Relaxed crystal structures

KCu7In8S16 (I-4), relaxed in r2SCANh:
{"group": "I-4", "cell": {"a": 7.948, "c": 22.461}, "sites": [["K", "2a", 0, 0, 0], ["Cu", "2b", 0, 0, 0.5], ["Cu", "2c", 0, 0.5, 0.25], ["Cu", "2d", 0, 0.5, 0.75], ["Cu", "8g", 0.2316, 0.2463, 0.3705], ["In", "4e", 0, 0, 0.242], ["In", "4f", 0, 0.5, 0.5033], ["In", "8g", 0.2375, 0.2383, 0.6289], ["S", "8g", 0.0072, 0.7312, 0.1857], ["S", "8g", 0.011, 0.24, 0.4391], ["S", "8g", 0.013, 0.2754, 0.9213], ["S", "8g", 0.0154, 0.7487, 0.6935]]}

PbCu7In8S16 (I-4), relaxed in r2SCANh:
{"group": "I-4", "cell": {"a": 7.931, "c": 22.717}, "sites": [["Pb", "2a", 0, 0, 0], ["Cu", "2b", 0, 0, 0.5], ["Cu", "2c", 0, 0.5, 0.25], ["Cu", "2d", 0, 0.5, 0.75], ["Cu", "8g", 0.2347, 0.2475, 0.371], ["In", "4e", 0, 0, 0.2433], ["In", "4f", 0, 0.5, 0.0012], ["In", "8g", 0.2343, 0.7621, 0.3696], ["S", "8g", 0.0092, 0.7319, 0.1866], ["S", "8g", 0.011, 0.2734, 0.9228], ["S", "8g", 0.0129, 0.2322, 0.4374], ["S", "8g", 0.0172, 0.7457, 0.6933]]}

Cu7In8GeS16 (I-4), relaxed in r2SCANh:
{"group": "I-4", "cell": {"a": 7.875, "c": 22.686}, "sites": [["Cu", "2a", 0, 0, 0], ["Cu", "2b", 0, 0, 0.5], ["Cu", "2c", 0, 0.5, 0.25], ["Cu", "8g", 0.2407, 0.2519, 0.1221], ["In", "4e", 0, 0, 0.2475], ["In", "4f", 0, 0.5, 0.504], ["In", "8g", 0.2386, 0.7424, 0.1212], ["Ge", "2d", 0, 0.5, 0.75], ["S", "8g", 0.0109, 0.7663, 0.937], ["S", "8g", 0.0119, 0.2403, 0.6785], ["S", "8g", 0.0138, 0.2683, 0.187], ["S", "8g", 0.0155, 0.7582, 0.4411]]}

LiCu7In8S16 (I-4), relaxed in r2SCANh:
{"group": "I-4", "cell": {"a": 7.826, "c": 22.302}, "sites": [["Li", "2a", 0, 0, 0], ["Cu", "2b", 0, 0, 0.5], ["Cu", "2c", 0, 0.5, 0.25], ["Cu", "2d", 0, 0.5, 0.75], ["Cu", "8g", 0.2482, 0.2493, 0.3744], ["In", "4e", 0, 0, 0.2487], ["In", "4f", 0, 0.5, 0.5002], ["In", "8g", 0.2477, 0.248, 0.6256], ["S", "8g", 0.0116, 0.244, 0.9354], ["S", "8g", 0.0116, 0.7366, 0.1872], ["S", "8g", 0.0125, 0.2377, 0.4376], ["S", "8g", 0.0129, 0.7393, 0.6884]]}

Cu7In9S16 (I-4), no spin, relaxed in r2SCANh:
{"group": "I-4", "cell": {"a": 7.925, "c": 22.57}, "sites": [["In", "2a", 0, 0, 0], ["Cu", "2b", 0, 0, 0.5], ["Cu", "2c", 0, 0.5, 0.25], ["Cu", "2d", 0, 0.5, 0.75], ["Cu", "8g", 0.233, 0.247, 0.3711], ["In", "4e", 0, 0, 0.2424], ["In", "4f", 0, 0.5, 0.5021], ["In", "8g", 0.2382, 0.2382, 0.629], ["S", "8g", 0.0079, 0.7313, 0.1858], ["S", "8g", 0.0111, 0.239, 0.4389], ["S", "8g", 0.0135, 0.2742, 0.9221], ["S", "8g", 0.0156, 0.7481, 0.6932]]}

Cu7AuIn8S16 (I-4), no spin, relaxed in r2SCANh:
{"group": "I-4", "cell": {"a": 7.842, "c": 22.396}, "sites": [["Au", "2a", 0, 0, 0], ["Cu", "2b", 0, 0, 0.5], ["Cu", "2c", 0, 0.5, 0.25], ["Cu", "2d", 0, 0.5, 0.75], ["Cu", "8g", 0.2419, 0.247, 0.3727], ["In", "4e", 0, 0, 0.2473], ["In", "4f", 0, 0.5, 0.4999], ["In", "8g", 0.2468, 0.2469, 0.6259], ["S", "8g", 0.0154, 0.2519, 0.9321], ["S", "8g", 0.011, 0.7353, 0.1868], ["S", "8g", 0.0117, 0.2376, 0.4379], ["S", "8g", 0.0119, 0.7412, 0.6896]]}

NaCu7In8S16 (I-4), relaxed in r2SCANh:
{"group": "I-4", "cell": {"a": 7.88, "c": 22.4}, "sites": [["Na", "2a", 0, 0, 0], ["Cu", "2b", 0, 0, 0.5], ["Cu", "2c", 0, 0.5, 0.25], ["Cu", "2d", 0, 0.5, 0.75], ["Cu", "8g", 0.2402, 0.2474, 0.3723], ["In", "4e", 0, 0, 0.2454], ["In", "4f", 0, 0.5, 0.5011], ["In", "8g", 0.2424, 0.2435, 0.6271], ["S", "8g", 0.0093, 0.7339, 0.1864], ["S", "8g", 0.012, 0.2383, 0.4382], ["S", "8g", 0.0126, 0.2592, 0.9291], ["S", "8g", 0.014, 0.7437, 0.6909]]}

Cu7In8SnS16 (I-4), relaxed in r2SCANh:
{"group": "I-4", "cell": {"a": 7.912, "c": 22.747}, "sites": [["Cu", "2a", 0, 0, 0], ["Cu", "2b", 0, 0, 0.5], ["Cu", "2c", 0, 0.5, 0.25], ["Cu", "8g", 0.236, 0.2522, 0.1213], ["In", "4e", 0, 0, 0.2485], ["In", "4f", 0, 0.5, 0.5062], ["In", "8g", 0.2349, 0.7386, 0.1198], ["Sn", "2d", 0, 0.5, 0.75], ["S", "8g", 0.0096, 0.7678, 0.9368], ["S", "8g", 0.011, 0.2295, 0.6738], ["S", "8g", 0.013, 0.2681, 0.1873], ["S", "8g", 0.0172, 0.755, 0.4429]]}

AgCu7In8S16 (I-4), relaxed in r2SCANh:
{"group": "I-4", "cell": {"a": 7.853, "c": 22.388}, "sites": [["Ag", "2a", 0, 0, 0], ["Cu", "2b", 0, 0, 0.5], ["Cu", "2c", 0, 0.5, 0.25], ["Cu", "2d", 0, 0.5, 0.75], ["Cu", "8g", 0.2418, 0.2474, 0.3727], ["In", "4e", 0, 0, 0.2468], ["In", "4f", 0, 0.5, 0.5002], ["In", "8g", 0.2454, 0.246, 0.6263], ["S", "8g", 0.0105, 0.735, 0.1867], ["S", "8g", 0.0119, 0.2378, 0.4379], ["S", "8g", 0.0126, 0.7418, 0.6899], ["S", "8g", 0.0142, 0.2538, 0.9314]]}

TlCu7In8S16 (I-4), relaxed in r2SCANh:
{"group": "I-4", "cell": {"a": 7.945, "c": 22.514}, "sites": [["Tl", "2a", 0, 0, 0], ["Cu", "2b", 0, 0, 0.5], ["Cu", "2c", 0, 0.5, 0.25], ["Cu", "2d", 0, 0.5, 0.75], ["Cu", "8g", 0.2304, 0.2465, 0.3705], ["In", "4e", 0, 0, 0.2417], ["In", "4f", 0, 0.5, 0.5029], ["In", "8g", 0.2377, 0.2379, 0.6291], ["S", "8g", 0.0074, 0.7308, 0.1857], ["S", "8g", 0.0107, 0.2397, 0.4392], ["S", "8g", 0.0141, 0.2784, 0.9203], ["S", "8g", 0.0153, 0.7491, 0.6937]]}

TlCu7In8S16 (P1), no spin, relaxed in r2SCANh:
{"group": "P1", "cell": {"a": 7.922, "b": 7.886, "c": 12.472, "alpha": 73.15, "beta": 71.55, "gamma": 89.86}, "sites": [["Tl", "1a", 0.9955, 0.0831, 0.0154], ["Cu", "1a", 0.4989, 0.5008, 0], ["Cu", "1a", 0.7515, 0.2521, 0.5001], ["Cu", "1a", 0.2479, 0.7549, 0.5013], ["Cu", "1a", 0.8739, 0.881, 0.7502], ["Cu", "1a", 0.4062, 0.3873, 0.7388], ["Cu", "1a", 0.6194, 0.1299, 0.2532], ["Cu", "1a", 0.1219, 0.594, 0.2618], ["In", "1a", 0.7569, 0.7699, 0.4859], ["In", "1a", 0.2417, 0.2417, 0.5151], ["In", "1a", 0.4993, 0.9894, 0.0032], ["In", "1a", -0.0002, 0.5252, 0.9953], ["In", "1a", 0.6058, 0.5975, 0.2625], ["In", "1a", 0.1359, 0.1273, 0.2531], ["In", "1a", 0.864, 0.3998, 0.7394], ["In", "1a", 0.3765, 0.8729, 0.7488], ["S", "1a", 0.8199, 0.5461, 0.3756], ["S", "1a", 0.8096, 0.0874, 0.3662], ["S", "1a", 0.9177, 0.1773, 0.6292], ["S", "1a", 0.4549, 0.193, 0.6276], ["S", "1a", 0.5743, 0.794, 0.8742], ["S", "1a", 0.5503, 0.3141, 0.8794], ["S", "1a", 0.6789, 0.4209, 0.1207], ["S", "1a", 0.1997, 0.4441, 0.1215], ["S", "1a", 0.1057, 0.4185, 0.8196], ["S", "1a", 0.0542, 0.8442, 0.8709], ["S", "1a", 0.1983, 0.8928, 0.1529], ["S", "1a", 0.6511, 0.9169, 0.1531], ["S", "1a", 0.3248, 0.0529, 0.3824], ["S", "1a", 0.2886, 0.5549, 0.3896], ["S", "1a", 0.4416, 0.6865, 0.6135], ["S", "1a", 0.9441, 0.7174, 0.6149]]}

AgCu7In8S16 (I-4), relaxed in HSE06:
{"group": "I-4", "cell": {"a": 7.9, "c": 22.475}, "sites": [["Ag", "2a", 0, 0, 0], ["Cu", "2b", 0, 0, 0.5], ["Cu", "2c", 0, 0.5, 0.25], ["Cu", "2d", 0, 0.5, 0.75], ["Cu", "8g", 0.2427, 0.248, 0.3729], ["In", "4e", 0, 0, 0.2473], ["In", "4f", 0, 0.5, 0.5002], ["In", "8g", 0.2457, 0.2464, 0.6262], ["S", "8g", 0.0084, 0.7375, 0.1868], ["S", "8g", 0.0098, 0.2399, 0.4379], ["S", "8g", 0.0108, 0.7434, 0.6897], ["S", "8g", 0.0119, 0.2546, 0.9319]]}
